Relaxed structures: InAs0.875Sb0.125/In0.1875Al0.8125As0.5Sb0.5 on GaSb(001)

Each layer is strained to the substrate's lattice, and an alloy is one quasirandom cell.

A superlattice of the two layers (Al20As33In28Sb15), relaxed in r2SCAN:
96
Lattice="8.6394 0 0 0 8.6394 0 0 0 36.0721" pbc="T T T"
In 0.105 4.33 0.697
In 4.226 4.416 0.673
In 0.036 8.632 0.844
In 4.292 8.576 0.768
As 2.175 4.344 2.318
Sb 6.476 4.344 2.292
As 6.462 8.621 2.307
As 2.186 8.625 2.363
In 2.192 2.172 3.844
In 6.45 2.08 3.897
In 2.16 6.475 3.895
In 6.484 6.566 3.952
As 0.013 2.152 5.351
As 4.308 2.152 5.435
As 0.015 6.492 5.444
As 4.309 6.49 5.447
In 0.011 0.039 6.921
In -0.001 4.285 6.911
In 4.309 0.004 6.971
In 4.324 4.318 6.96
As 2.138 0.027 8.457
As 6.502 0.025 8.46
As 2.14 4.294 8.467
As 6.503 4.294 8.467
In 2.073 6.496 9.932
In 6.574 6.48 9.948
In 2.152 2.142 10.023
In 6.487 2.157 10.037
As 0.01 2.142 11.567
As 4.309 2.12 11.552
As 0.014 6.501 11.564
Sb 4.314 6.502 11.564
In 8.629 0.005 13.14
In 4.22 4.213 13.116
In 0.08 4.321 13.057
In 4.336 0.088 13.237
As 2.134 0.022 14.692
As 2.142 4.293 14.701
Sb 6.479 4.296 14.706
As 6.509 0.03 14.757
In 2.177 6.489 16.192
In 2.133 2.145 16.251
In 6.45 6.548 16.322
In 6.493 2.099 16.39
As 4.266 2.122 17.84
As 0.037 6.4 17.757
As 4.269 6.515 17.833
As 0.042 2.227 17.862
Al 0.104 4.348 19.147
Al 4.22 4.317 19.071
Al 4.273 0 19.188
In 0.032 8.596 19.25
As 2.202 4.342 20.528
Sb 6.441 4.326 20.543
As 6.345 8.619 20.59
As 2.282 8.622 20.664
Al 2.206 2.187 21.875
Al 2.277 6.459 21.946
Al 6.425 2.045 21.964
Al 6.331 6.578 22.003
Sb 0.023 2.192 23.396
Sb 8.634 6.436 23.356
As 4.292 6.508 23.434
Sb 4.283 2.13 23.526
Al 4.329 4.465 24.848
Al 8.607 4.334 24.955
Al 4.224 8.487 24.975
In 0.092 8.612 25.088
Sb 2.193 4.437 26.401
Sb 6.421 4.355 26.489
As 2.299 8.484 26.518
Sb 6.359 8.603 26.591
In 2.308 2.078 27.914
Al 6.314 2.189 28.045
Al 2.211 6.543 28.035
Al 6.455 6.45 28.138
As 0.047 6.422 29.344
Sb 8.59 2.233 29.426
As 4.297 6.491 29.467
As 4.372 2.152 29.565
Al 4.233 4.349 30.8
Al 0.131 4.468 30.858
In 8.629 8.526 30.945
Al 4.334 8.615 30.86
As 2.207 4.372 32.255
Sb 6.474 4.379 32.26
As 2.297 8.615 32.281
As 6.346 8.586 32.341
Al 2.19 2.156 33.527
Al 6.467 2.069 33.638
Al 2.301 6.513 33.654
Al 6.329 6.57 33.793
Sb 0.045 2.111 35.09
Sb 4.289 2.153 35.13
Sb 0.037 6.535 35.09
As 4.269 6.52 35.164
